Relaxed structures from a DFT study of these cases:
- butanethiol adsorbed on Si0.5Ge0.5(100)-(2×1), with one H on each dimer atom
- the reaction BuSH → SBu* + H* (by S-H scission, opening one of the surface's Si-Ge bonds; BuSH = butanethiol) on Si0.5Ge0.5(100)-(2×1), with one H on each dimer atom
- the reaction Si-H* + BuSH → Si-SBu* + H2 (BuSH = butanethiol) on Si0.5Ge0.5(100)-(2×1), with one H on each dimer atom
- the reaction Ge-H* + BuSH → Ge-SBu* + H2 (BuSH = butanethiol) on Si0.5Ge0.5(100)-(2×1), with one H on each dimer atom

They can include metastable forms and reference structures, such as a clean host or a free molecule. Learned potentials proposed many of the starting structures, and made any amorphous part.

A slab (C4Ge28H32SSi28), relaxed in r2SCAN+rVV10 with the first 32 atoms held:
93
Lattice="11.0667 0 0 0 11.0667 0 0 0 32.5" pbc="T T F"
H 3.598 0.842 6.015
H 9.121 0.841 6.005
H 4.704 1.916 6.021
H 10.257 1.954 6.036
H 0.807 3.582 6.037
H 6.372 3.599 6.017
H 1.93 4.685 6.029
H 7.483 4.721 6.046
H 9.133 6.326 6.044
H 3.584 6.371 6
H 4.724 7.489 6.036
H 10.237 7.505 6.044
H 0.831 9.102 6.049
H 6.342 9.119 6.042
H 1.928 10.234 6.017
H 7.467 10.225 6.018
Ge 2.767 0 6.959
Ge 8.3 0 6.959
Si 0 2.767 6.959
Ge 5.533 2.767 6.959
Ge 2.767 5.533 6.959
Si 8.3 5.533 6.959
Si 0 8.3 6.959
Si 5.533 8.3 6.959
Si 1.383 1.383 8.343
Ge 6.917 1.383 8.343
Si 4.15 4.15 8.343
Ge 9.683 4.15 8.343
Si 1.383 6.917 8.343
Si 6.917 6.917 8.343
Ge 4.15 9.683 8.343
Ge 9.683 9.683 8.343
Si 2.723 2.806 9.676
Si 0.05 5.511 9.704
Ge 5.536 5.532 9.721
Ge 2.752 8.278 9.739
Si 8.258 8.301 9.689
Si 5.549 11.047 9.714
Ge 11.064 0.049 9.759
Ge 8.333 2.743 9.786
Ge 4.117 1.384 10.986
Ge 9.663 6.895 10.989
Si 1.364 4.124 11.139
Si 6.94 4.166 11.064
Si 1.395 9.703 11.051
Si 9.72 1.407 11.228
Ge 4.158 6.914 11.215
Ge 6.906 9.667 11.167
Ge 5.536 2.778 12.361
Si 8.29 5.538 12.374
Ge 11.051 8.326 12.355
Si 2.766 11.054 12.356
Ge 8.344 0.003 12.622
Si 0.035 2.769 12.596
Ge 2.724 5.489 12.614
Si 5.53 8.3 12.628
Si 1.458 1.28 13.83
Si 6.974 6.839 13.835
Si 4.08 9.764 13.829
Ge 6.837 1.443 13.921
Ge 4.224 4.075 13.948
Ge 9.644 4.244 13.896
Ge 1.281 6.988 13.924
Si 9.779 9.621 13.895
Si 5.016 0.437 15.09
Ge 3.284 2.15 15.132
Si 6.059 5.08 15.116
Ge 8.759 7.824 15.097
Ge 2.268 8.868 15.123
Si 0.511 10.577 15.072
Ge 7.767 3.325 15.171
Si 10.495 6.117 15.158
H 1.422 4.393 16.331
H 5.362 0.031 16.485
H 5.71 5.495 16.507
H 8.348 8.191 16.53
H 0.161 10.969 16.468
H 2.9 2.451 16.587
H 8.133 2.964 16.618
H 2.668 8.527 16.567
H 0.278 2.302 16.966
S 10.83 5.9 17.246
C 1.255 4.824 17.322
H 2.103 5.47 17.556
H 10.132 3.188 17.866
C 0.034 2.692 17.963
C 1.082 3.723 18.356
H 2.053 3.23 18.486
H 10.225 0.833 18.668
H 0.879 0.996 19.022
C 11.002 1.543 18.956
H 0.828 4.164 19.326
H 10.763 1.912 19.956

A slab (C4Ge28H34SSi28), relaxed in r2SCAN+rVV10 with the first 32 atoms held:
95
Lattice="11.0667 0 0 0 11.0667 0 0 0 32.5" pbc="T T F"
H 3.598 0.842 6.015
H 9.121 0.841 6.005
H 4.704 1.916 6.021
H 10.257 1.954 6.036
H 0.807 3.582 6.037
H 6.372 3.599 6.017
H 1.93 4.685 6.029
H 7.483 4.721 6.046
H 9.133 6.326 6.044
H 3.584 6.371 6
H 4.724 7.489 6.036
H 10.237 7.505 6.044
H 0.831 9.102 6.049
H 6.342 9.119 6.042
H 1.928 10.234 6.017
H 7.467 10.225 6.018
Ge 2.767 0 6.959
Ge 8.3 0 6.959
Si 0 2.767 6.959
Ge 5.533 2.767 6.959
Ge 2.767 5.533 6.959
Si 8.3 5.533 6.959
Si 0 8.3 6.959
Si 5.533 8.3 6.959
Si 1.383 1.383 8.343
Ge 6.917 1.383 8.343
Si 4.15 4.15 8.343
Ge 9.683 4.15 8.343
Si 1.383 6.917 8.343
Si 6.917 6.917 8.343
Ge 4.15 9.683 8.343
Ge 9.683 9.683 8.343
Si 2.725 2.807 9.674
Si 0.051 5.513 9.702
Ge 5.534 5.533 9.722
Ge 2.754 8.278 9.742
Si 8.258 8.303 9.687
Si 5.549 11.047 9.714
Ge 11.065 0.046 9.761
Ge 8.332 2.74 9.787
Ge 4.118 1.384 10.984
Ge 9.666 6.9 10.983
Si 1.37 4.13 11.134
Si 6.934 4.163 11.061
Si 1.396 9.701 11.057
Si 9.715 1.398 11.229
Ge 4.163 6.92 11.223
Ge 6.903 9.664 11.168
Ge 5.533 2.775 12.366
Si 8.283 5.543 12.355
Ge 11.05 8.324 12.361
Si 2.77 11.057 12.355
Si 0.038 2.768 12.575
Ge 2.73 5.494 12.619
Si 5.538 8.303 12.645
Ge 8.338 11.054 12.631
Si 1.458 1.291 13.815
Ge 9.639 4.24 13.848
Si 6.998 6.838 13.844
Si 4.079 9.775 13.84
Ge 6.829 1.433 13.928
Ge 1.283 6.988 13.929
Si 9.772 9.603 13.909
Ge 4.226 4.077 13.953
Si 4.992 0.459 15.109
Ge 3.254 2.178 15.146
Ge 7.789 3.313 15.149
Si 6.084 5.065 15.103
Si 10.522 6.053 15.138
Ge 8.796 7.784 15.134
Ge 2.247 8.892 15.113
Si 0.495 10.603 15.059
H 5.34 0.05 16.503
H 5.771 5.461 16.505
H 10.87 5.649 16.533
H 0.157 11.012 16.455
H 2.825 2.509 16.583
H 8.191 2.974 16.594
H 8.355 8.15 16.56
H 2.62 8.58 16.566
H 5.395 8.073 17.003
H 3.628 6.25 17.1
C 5.194 8.244 18.065
H 6.793 10.029 18.082
C 3.554 6.316 18.192
H 4.378 8.964 18.151
H 2.353 4.515 18.38
H 2.708 6.98 18.398
H 4.091 4.243 18.521
H 5.662 6.23 18.643
C 3.282 4.934 18.769
C 4.831 6.936 18.751
S 6.684 8.938 18.858
H 4.711 7.108 19.826
H 3.202 4.972 19.858
